Relaxed structures from a DFT study of the aqueous equilibrium [Cu(CH2N5)(H2O)5]⁺ + CH2N5⁻ ⇌ [Cu(CH2N5)2(H2O)3] + 2 H2O; ligand, in any protonation state: 5-aminotetrazolate

They can include metastable forms and fragments. Learned potentials proposed many of the starting structures.

A dissolved species (2 C, 1 Cu, 10 H, 10 N and 3 O atoms, doublet), relaxed in B3LYP-D4 in a continuum of water:
26
pbc="F F F"
Cu 0.218 -0.005 0.205
N -2.193 2.426 0.953
C -0.879 2.775 0.824
N 0.123 1.923 0.536
N 1.235 2.684 0.419
N 0.917 3.919 0.628
N -0.4 4.025 0.888
H -2.372 1.464 1.233
H -2.778 3.112 1.423
N 1.683 -2.373 -1.986
C 0.911 -2.767 -0.931
N 0.371 -1.949 -0.009
N -0.264 -2.756 0.873
N -0.107 -3.983 0.502
N 0.626 -4.041 -0.625
H 1.759 -3.043 -2.746
H 1.59 -1.406 -2.283
O -1.104 0.162 -1.606
O 2.115 0.358 -0.599
O -1.176 -0.401 1.733
H -1.781 0.851 -1.511
H -1.599 -0.652 -1.789
H 2.823 -0.179 -0.206
H 2.277 1.29 -0.315
H -0.893 -0.05 2.594
H -1.101 -1.386 1.797

A dissolved species (2 C, 1 Cu, 8 H, 10 N and 2 O atoms, doublet), relaxed in B3LYP-D4 in a continuum of water:
23
pbc="F F F"
Cu 0.248 0.212 0.533
N -0.736 1.735 -2.363
C -0.121 2.508 -1.384
N 0.223 2.026 -0.177
N 0.82 3.042 0.477
N 0.848 4.071 -0.31
N 0.261 3.779 -1.488
H -1.67 1.422 -2.088
H -0.794 2.224 -3.256
N -0.826 -2.871 -0.474
C -0.206 -2.758 0.765
N 0.176 -1.581 1.291
N 0.771 -1.869 2.465
N 0.763 -3.156 2.619
N 0.153 -3.752 1.574
H -1.74 -2.414 -0.501
H -0.925 -3.844 -0.767
O 0.472 -0.547 -1.322
O 0.411 0.972 2.4
H 0.03 -1.431 -1.377
H 0.052 0.06 -1.983
H 0.901 1.817 2.382
H 0.889 0.353 2.984

A dissolved species (2 C, 1 Cu, 10 H, 10 N and 3 O atoms, doublet), relaxed in B3LYP-D4 in a continuum of water:
26
pbc="F F F"
Cu 0.627 0.022 -0.136
N -1.657 2.434 0.581
C -0.354 2.828 0.323
N 0.647 1.963 0.09
N 1.735 2.711 -0.175
N 1.395 3.96 -0.12
N 0.088 4.078 0.195
H -1.734 1.771 1.355
H -2.284 3.224 0.727
N -1.572 -2.576 -0.493
C -0.235 -2.799 -0.793
N 0.724 -1.875 -0.618
N 1.866 -2.432 -1.064
N 1.598 -3.623 -1.5
N 0.287 -3.895 -1.343
H -2.163 -3.364 -0.754
H -1.727 -2.338 0.488
O -1.204 0.166 -1.122
O 2.669 -0.001 0.157
O -0.161 -0.376 1.967
H -1.745 0.871 -0.702
H -1.688 -0.686 -1.021
H 3.043 0.843 -0.158
H 3.041 -0.717 -0.395
H -0.09 0.408 2.535
H -1.106 -0.599 1.976

A dissolved species (2 C, 1 Cu, 10 H, 10 N and 3 O atoms, doublet), relaxed in B3LYP-D4 in a continuum of water:
26
pbc="F F F"
Cu 0.135 -0.063 -0.07
N -2.039 -1.793 1.957
C -0.718 -1.658 2.362
N 0.227 -1.067 1.613
N 1.349 -1.07 2.358
N 1.082 -1.621 3.501
N -0.207 -2.009 3.542
H -2.142 -2.337 1.098
H -2.628 -2.19 2.689
N 1.76 2.749 -1.06
C 0.911 2.14 -1.964
N 0.159 1.068 -1.667
N -0.458 0.713 -2.811
N -0.085 1.529 -3.746
N 0.772 2.447 -3.256
H 2.225 3.572 -1.44
H 1.325 2.961 -0.161
O -1.798 0.574 0.448
O -0.465 -1.767 -1.417
O 2.213 0.03 -0.021
H -2.379 0.676 -0.323
H -2.213 -0.122 1.014
H -0.757 -1.268 -2.207
H -1.243 -2.267 -1.123
H 2.457 -0.167 0.908
H 2.515 0.94 -0.221

A dissolved species (2 C, 1 Cu, 12 H, 10 N and 4 O atoms, doublet), relaxed in B3LYP-D4 in a continuum of water:
29
pbc="F F F"
Cu -0.186 0.203 0.209
N -0.777 0.402 -3.252
C -1.728 0.818 -2.365
N -2.951 1.263 -2.69
N -3.573 1.487 -1.517
N -2.788 1.203 -0.53
N -1.603 0.778 -1.026
H -0.888 0.749 -4.2
H 0.181 0.409 -2.899
N 1.923 -2.486 0.837
C 1.878 -1.437 1.755
N 1.149 -0.327 1.565
N 1.344 0.435 2.653
N 2.13 -0.2 3.469
N 2.491 -1.382 2.937
H 2.439 -2.235 -0.011
H 2.345 -3.323 1.24
O 0.158 2.19 0.868
O -1.991 0.075 1.873
O 1.532 0.436 -1.427
O -0.513 -1.809 -0.29
H 0.534 2.058 1.765
H -0.661 2.697 0.992
H -2.581 0.585 1.275
H -1.801 0.671 2.612
H 2.207 -0.255 -1.336
H 2.009 1.269 -1.291
H -0.552 -1.949 -1.25
H 0.272 -2.326 0.032

A dissolved species (2 C, 1 Cu, 10 H, 10 N and 3 O atoms, doublet), relaxed in B3LYP-D4 in a continuum of water:
26
pbc="F F F"
Cu -0.304 -0.556 -0.835
N 0.949 -2.848 1.343
C 0.942 -1.587 1.775
N 0.503 -0.522 1.081
N 0.642 0.557 1.878
N 1.131 0.23 3.011
N 1.327 -1.109 2.978
H 0.818 -2.938 0.317
H 1.443 -3.558 1.874
N 0.315 2.781 -0.176
C -0.984 2.404 -0.463
N -1.359 1.128 -0.646
N -2.666 1.176 -0.974
N -3.047 2.414 -0.997
N -2.019 3.222 -0.675
H 0.414 3.789 -0.063
H 0.69 2.281 0.637
O 0.56 -2.185 -1.321
O 1.186 0.726 -2.008
O -2.159 -1.42 -1.536
H -2.756 -0.637 -1.546
H 1.179 1.586 -1.532
H 1.486 -1.988 -1.529
H 1.717 -1.608 3.778
H 2.092 0.391 -1.915
H -2.101 -1.729 -2.454

A dissolved species (2 C, 1 Cu, 8 H, 10 N and 2 O atoms, doublet), relaxed in B3LYP-D4 in a continuum of water:
23
pbc="F F F"
Cu -0.027 -0.329 -0.387
N 0.184 -0.471 3.053
C 1.253 -0.802 2.343
N 1.337 -0.818 0.997
N 2.59 -1.219 0.675
N 3.273 -1.448 1.725
N 2.468 -1.196 2.784
H -0.635 -0.164 2.493
H 0.218 -0.446 4.067
N -2.568 2.018 -1.08
C -1.833 1.477 -2.093
N -0.911 0.505 -1.944
N -0.462 0.232 -3.194
N -1.08 0.993 -4.034
N -1.953 1.792 -3.391
H -2.209 1.841 -0.141
H -2.955 2.941 -1.25
O -1.322 0.223 0.928
O 1.088 -1.386 -1.753
H 2.798 -1.313 3.742
H -2.185 -0.138 0.675
H 2.047 -1.33 -1.597
H 0.885 -0.96 -2.62

A dissolved species (2 C, 1 Cu, 8 H, 10 N and 2 O atoms, doublet), relaxed in B3LYP-D4 in a continuum of water:
23
pbc="F F F"
Cu -0.17 0.288 0.228
N 3.014 0.855 1.443
C 1.988 0.934 2.279
N 0.686 0.769 1.969
N -0.025 0.935 3.109
N 0.747 1.192 4.088
N 2.011 1.199 3.604
H 2.785 0.601 0.467
H 3.966 0.96 1.777
N -1.661 -1.971 -4.351
C -1.714 -1.395 -3.105
N -0.656 -0.894 -2.454
N -1.168 -0.514 -1.279
N -2.45 -0.765 -1.212
N -2.835 -1.325 -2.353
H -0.881 -1.673 -4.932
H -2.547 -1.994 -4.85
O 1.491 0.282 -0.705
O -2.005 0.672 1.06
H 2.811 1.387 4.209
H 1.335 -0.123 -1.573
H -2.072 0.465 2.007
H -2.652 0.116 0.573

A dissolved species with 12 outer waters (2 C, 1 Cu, 34 H, 10 N and 15 O atoms, doublet), relaxed in B3LYP-D4 in a continuum of water:
62
pbc="F F F"
Cu -0.106 0.533 -0.808
N -2.08 3.007 0.342
C -0.843 3.368 -0.126
N 0.045 2.501 -0.649
N 1.097 3.239 -1.042
N 0.852 4.48 -0.783
N -0.356 4.61 -0.201
H -2.081 2.134 0.877
H -2.587 3.76 0.801
N -2.503 -1.874 -0.984
C -1.261 -2.16 -1.517
N -0.199 -1.341 -1.417
N 0.793 -1.92 -2.115
N 0.343 -3.023 -2.617
N -0.941 -3.214 -2.265
H -3.189 -2.603 -1.173
H -2.474 -1.666 0.016
O -1.978 0.826 -1.716
O 1.797 0.32 -0.136
O -1.063 0.413 1.252
H -2.461 1.551 -1.275
H -2.514 0.012 -1.563
H 2.478 0.674 -0.767
H 2.042 -0.614 0.124
H -0.346 0.781 1.818
H -1.199 -0.508 1.576
O -1.299 -2.11 2.248
H -2.045 -2.319 2.829
H -1.089 -2.949 1.756
O -2.447 -5.49 -2.614
H -3.16 -5.302 -3.241
H -1.898 -4.657 -2.58
O 2.341 -2.087 0.844
H 1.765 -2.761 0.45
H 1.956 -1.907 1.741
O -0.684 -4.405 0.983
H -1.53 -4.767 0.614
H -0.113 -4.263 0.214
O 2.529 6.587 0.054
H 2.015 5.876 -0.402
H 2.422 7.372 -0.504
O 1.213 -1.37 3.234
H 0.289 -1.62 3.01
H 1.242 -0.397 3.113
O 1.604 3.931 3.252
H 1.21 4.727 2.814
H 2.549 4.131 3.325
O 0.513 6.161 2.028
H -0.022 5.717 1.332
H 1.275 6.5 1.51
O 3.279 1.714 -1.892
H 4.122 2.059 -1.559
H 2.608 2.411 -1.678
O 1.235 1.34 2.432
H 1.367 2.288 2.676
H 1.639 1.21 1.55
O -3.056 -5.391 0.045
H -3.744 -4.721 0.17
H -2.935 -5.452 -0.937
O 1.749 -4.818 -4.252
H 1.279 -4.162 -3.676
H 2.553 -4.36 -4.54

A dissolved species with 12 outer waters (2 C, 1 Cu, 36 H, 10 N and 16 O atoms, doublet), relaxed in B3LYP-D4 in a continuum of water:
65
pbc="F F F"
Cu -0.638 -0.234 -0.561
N -1.086 0.277 -4.062
C -1.953 0.838 -3.156
N -3.009 1.6 -3.457
N -3.618 1.852 -2.285
N -2.973 1.28 -1.322
N -1.91 0.633 -1.827
H -1.102 0.723 -4.977
H -0.142 0.161 -3.68
N 0.983 -3.26 0.257
C 1.118 -2.162 1.062
N 0.6 -0.945 0.81
N 0.918 -0.17 1.86
N 1.578 -0.883 2.711
N 1.73 -2.137 2.256
H 1.088 -3.089 -0.747
H 1.508 -4.083 0.571
O 0.392 2.045 0.164
O -2.063 0.101 0.935
O 0.81 -0.347 -2.026
O -1.644 -2.332 -0.928
H 0.527 1.641 1.044
H -0.287 2.746 0.28
H -2.757 0.58 0.432
H -1.799 0.75 1.647
H 1.089 -1.274 -2.238
H 1.611 0.17 -1.749
H -1.603 -2.502 -1.896
H -1.051 -2.991 -0.526
O 3.035 -4.214 3.493
H 2.598 -3.409 3.092
H 3.969 -3.975 3.59
O -3.814 4.39 -0.959
H -3.95 3.57 -1.483
H -4.627 4.496 -0.442
O 2.2 0.552 4.942
H 1.995 0.071 5.758
H 2.012 -0.08 4.19
O -1.363 -2.546 -3.692
H -1.907 -3.052 -4.313
H -1.38 -1.608 -4.003
O -1.599 3.936 0.63
H -2.4 4.089 0.068
H -1.286 4.818 0.879
O 2.666 1.412 -1.193
H 3.306 1.103 -0.534
H 1.932 1.814 -0.669
O 4.713 1.675 4.642
H 3.842 1.231 4.771
H 5.344 0.948 4.534
O -1.714 2.063 2.73
H -0.892 2.214 3.253
H -1.728 2.788 2.067
O 2.471 -5.712 1.248
H 3.283 -5.856 0.74
H 2.764 -5.245 2.068
O 1.175 -2.924 -2.723
H 0.316 -2.935 -3.207
H 1.857 -3.132 -3.379
O 0.531 2.64 4.253
H 1.121 1.897 4.528
H 1.108 3.242 3.759
O -3.848 2.588 -5.921
H -4.483 1.945 -6.269
H -3.569 2.218 -5.042
